Relaxed structures from a DFT study of trisilylamine adsorbed on AlN(0001), with NH2 on three in four of the top Al atoms and NH3 on the rest

They can include metastable forms and reference structures, such as a clean host or a free molecule. Learned potentials proposed many of the starting structures, and made any amorphous part.

A slab (Al48H45N61Si3), relaxed in r2SCAN+rVV10 with the first 57 atoms held:
157
Lattice="10.7517 0 0 -5.3759 9.3113 0 0 0 33" pbc="T T F"
H 1.787 0.009 5
H -0.886 1.552 5
H 1.786 3.095 5
H 7.163 3.113 5
H 4.49 4.656 5
H 1.787 6.216 5
H 7.163 6.199 5
H -0.885 7.759 5
H 1.787 9.303 5
N 7.169 0.002 6.022
N 4.48 1.552 6.023
N 9.854 1.552 6.022
N 1.793 3.106 6.022
N 7.169 3.103 6.022
N -0.896 4.656 6.023
N 4.478 4.656 6.022
N -3.583 6.209 6.023
N 1.793 6.206 6.022
N -0.897 7.76 6.023
N 4.48 7.759 6.023
N -3.583 9.31 6.023
Al 3.621 0.063 6.587
Al 0.896 1.552 6.617
Al 6.199 1.552 6.587
Al 3.62 3.041 6.587
Al -1.755 3.167 6.587
Al 0.823 4.656 6.587
Al 6.272 4.656 6.617
Al -1.755 6.144 6.587
Al 3.62 6.271 6.587
Al 0.896 7.76 6.617
Al 6.199 7.759 6.587
Al 3.621 9.248 6.587
N 3.584 0 8.482
N 8.96 0 8.482
N 0.896 1.552 8.482
N 6.272 1.552 8.482
N -1.792 3.104 8.482
N 3.584 3.104 8.482
N 0.896 4.656 8.482
N 6.272 4.656 8.482
N -1.792 6.207 8.482
N 3.584 6.207 8.482
N -4.48 7.759 8.482
N 0.896 7.759 8.482
Al 1.792 0 9.07
Al 7.168 0 9.07
Al -0.896 1.552 9.07
Al 4.48 1.552 9.07
Al 1.792 3.104 9.07
Al 7.168 3.104 9.07
Al -0.896 4.656 9.07
Al 4.48 4.656 9.07
Al -3.584 6.207 9.07
Al 1.792 6.207 9.07
Al -0.896 7.759 9.07
Al 4.48 7.759 9.07
N 1.791 0.007 10.945
N 7.162 6.203 10.945
N -0.889 7.757 10.945
N -0.893 1.549 10.952
N 4.481 1.555 10.958
N 1.787 3.103 10.951
N 7.169 3.108 10.952
N -0.894 4.654 10.958
N 4.483 4.652 10.951
N 1.794 6.212 10.951
N 4.477 7.759 10.958
N 1.788 9.31 10.952
Al 8.953 0.003 11.568
Al 0.895 1.554 11.582
Al 6.278 1.556 11.568
Al 3.576 3.107 11.568
Al 8.96 3.097 11.568
Al 0.903 4.661 11.568
Al 6.27 4.654 11.582
Al -1.798 6.211 11.551
Al 3.585 6.199 11.568
Al -4.474 7.763 11.55
Al 0.899 7.759 11.582
Al -1.792 9.305 11.55
N -1.804 6.211 13.424
N -4.471 7.769 13.424
N -1.788 9.299 13.424
N 0.896 1.555 13.461
N 6.275 1.564 13.452
N -1.783 3.095 13.452
N 3.565 3.1 13.454
N 0.902 4.674 13.454
N 6.27 4.654 13.461
N 3.597 6.193 13.454
N 0.898 7.758 13.461
N 3.572 9.308 13.452
Al 4.474 1.544 13.97
Al -0.9 4.664 13.97
Al 4.489 7.758 13.97
Al 1.802 0.004 14.056
Al 7.154 0.005 14.091
Al 9.858 1.538 14.091
Al 1.769 3.11 14.088
Al 7.178 3.113 14.091
Al 4.486 4.632 14.088
Al 1.809 6.225 14.088
Al 7.159 6.214 14.056
Al -0.897 7.748 14.056
N 1.878 0.089 15.918
N 7.003 0.054 15.934
N 9.891 1.382 15.934
N 4.421 1.47 15.901
N 1.583 3.159 15.931
N 7.297 3.219 15.934
N 4.536 4.447 15.931
N -0.938 4.748 15.902
N 7.047 6.237 15.918
N 1.944 6.361 15.931
N -0.862 7.641 15.918
N 4.581 7.75 15.901
H 1.024 0.551 16.231
H 5.21 0.889 16.214
H 3.521 1.026 16.18
H -1.835 4.355 16.214
H 7.074 5.268 16.231
H -0.872 5.75 16.18
H 5.415 7.192 16.18
H -0.036 8.148 16.232
H 4.689 8.723 16.214
H 4.515 2.419 16.271
H -0.162 4.192 16.272
H 3.711 7.356 16.271
H 7.173 0.916 16.429
H 9.059 1.099 16.429
H 7.959 2.64 16.429
H 1.79 4.026 16.407
H 3.682 4.193 16.406
H 2.591 5.748 16.407
H -2.904 6.661 16.375
H -1.629 8.122 16.374
H -3.532 8.496 16.375
H -0.349 2.073 16.468
H 1.887 2.386 16.508
H 6.443 3.317 16.468
H 5.053 5.097 16.508
H 1.122 6.484 16.508
H 1.969 8.576 16.468
H -2.598 5.198 18.501
H -4.957 8.966 18.499
H -0.515 9.123 18.499
H 2.359 1.046 19.005
H 5.977 6.182 19.002
H -0.282 6.746 19.008
N -2.691 7.763 19.165
Si -3.334 6.158 19.356
Si -0.98 8.008 19.358
Si -3.759 9.122 19.357
H -3.21 5.692 20.765
H -0.641 8.353 20.765
H -4.227 9.245 20.764

A slab (Al48H45N61Si3), relaxed in r2SCAN+rVV10 with the first 57 atoms held:
157
Lattice="10.7517 0 0 -5.3759 9.3113 0 0 0 33" pbc="T T F"
H 1.787 0.009 5
H -0.886 1.552 5
H 1.786 3.095 5
H 7.163 3.113 5
H 4.49 4.656 5
H 1.787 6.216 5
H 7.163 6.199 5
H -0.885 7.759 5
H 1.787 9.303 5
N 7.169 0.002 6.022
N 4.48 1.552 6.023
N 9.854 1.552 6.022
N 1.793 3.106 6.022
N 7.169 3.103 6.022
N -0.896 4.656 6.023
N 4.478 4.656 6.022
N -3.583 6.209 6.023
N 1.793 6.206 6.022
N -0.897 7.76 6.023
N 4.48 7.759 6.023
N -3.583 9.31 6.023
Al 3.621 0.063 6.587
Al 0.896 1.552 6.617
Al 6.199 1.552 6.587
Al 3.62 3.041 6.587
Al -1.755 3.167 6.587
Al 0.823 4.656 6.587
Al 6.272 4.656 6.617
Al -1.755 6.144 6.587
Al 3.62 6.271 6.587
Al 0.896 7.76 6.617
Al 6.199 7.759 6.587
Al 3.621 9.248 6.587
N 3.584 0 8.482
N 8.96 0 8.482
N 0.896 1.552 8.482
N 6.272 1.552 8.482
N -1.792 3.104 8.482
N 3.584 3.104 8.482
N 0.896 4.656 8.482
N 6.272 4.656 8.482
N -1.792 6.207 8.482
N 3.584 6.207 8.482
N -4.48 7.759 8.482
N 0.896 7.759 8.482
Al 1.792 0 9.07
Al 7.168 0 9.07
Al -0.896 1.552 9.07
Al 4.48 1.552 9.07
Al 1.792 3.104 9.07
Al 7.168 3.104 9.07
Al -0.896 4.656 9.07
Al 4.48 4.656 9.07
Al -3.584 6.207 9.07
Al 1.792 6.207 9.07
Al -0.896 7.759 9.07
Al 4.48 7.759 9.07
N 1.79 0.007 10.945
N 7.162 6.202 10.945
N -0.889 7.757 10.945
N -0.892 1.549 10.952
N 4.481 1.555 10.958
N 1.787 3.103 10.951
N 7.169 3.108 10.952
N -0.894 4.654 10.958
N 4.483 4.652 10.951
N 1.794 6.212 10.951
N 4.477 7.758 10.958
N 1.788 9.31 10.952
Al 8.953 0.003 11.567
Al 0.895 1.554 11.582
Al 6.278 1.556 11.567
Al 3.576 3.107 11.568
Al 8.96 3.096 11.567
Al 0.903 4.661 11.568
Al 6.271 4.654 11.582
Al -1.797 6.211 11.551
Al 3.585 6.199 11.568
Al -4.474 7.762 11.551
Al 0.898 7.759 11.582
Al -1.792 9.305 11.551
N -1.803 6.211 13.425
N -4.471 7.767 13.425
N -1.789 9.299 13.425
N 0.896 1.554 13.461
N 6.275 1.564 13.452
N -1.783 3.095 13.452
N 3.565 3.1 13.454
N 0.903 4.674 13.454
N 6.27 4.654 13.461
N 3.597 6.193 13.454
N 0.898 7.759 13.462
N 3.572 9.308 13.452
Al 4.475 1.544 13.969
Al -0.899 4.664 13.969
Al 4.489 7.758 13.969
Al 1.801 0.003 14.058
Al 7.155 0.005 14.091
Al 9.858 1.538 14.091
Al 1.769 3.11 14.088
Al 7.179 3.113 14.091
Al 4.487 4.632 14.088
Al 1.809 6.224 14.088
Al 7.161 6.214 14.058
Al -0.897 7.75 14.058
N 1.873 0.085 15.92
N 7.005 0.054 15.934
N 9.89 1.383 15.934
N 4.423 1.467 15.899
N 1.584 3.158 15.932
N 7.297 3.218 15.935
N 4.537 4.448 15.932
N -0.939 4.747 15.899
N 7.054 6.234 15.919
N 1.943 6.36 15.932
N -0.862 7.646 15.92
N 4.582 7.751 15.9
H 1.023 0.55 16.235
H 5.21 0.886 16.213
H 3.522 1.024 16.176
H -1.836 4.355 16.213
H 7.076 5.264 16.233
H -0.873 5.749 16.176
H 5.417 7.192 16.176
H -0.034 8.15 16.234
H 4.692 8.724 16.214
H 4.515 2.416 16.271
H -0.164 4.192 16.271
H 3.715 7.356 16.273
H 7.174 0.916 16.431
H 9.059 1.097 16.429
H 7.96 2.64 16.428
H 1.791 4.024 16.407
H 3.683 4.194 16.408
H 2.591 5.748 16.407
H -2.899 6.656 16.38
H -1.628 8.127 16.38
H -3.536 8.493 16.38
H -0.349 2.071 16.471
H 1.89 2.385 16.508
H 6.445 3.317 16.471
H 5.055 5.099 16.508
H 1.121 6.482 16.508
H 1.969 8.576 16.469
H 3.219 1 18.66
H -0.727 6.033 18.666
H 5.616 6.929 18.658
H 0.875 0.314 18.792
H 7.385 5.245 18.786
H -0.14 8.405 18.774
N -2.671 7.761 19.124
Si 2.241 0.115 19.336
Si 6.872 6.525 19.333
Si -0.996 7.33 19.331
H 2.218 0.486 20.777
H 6.563 6.315 20.774
H -0.657 7.176 20.773
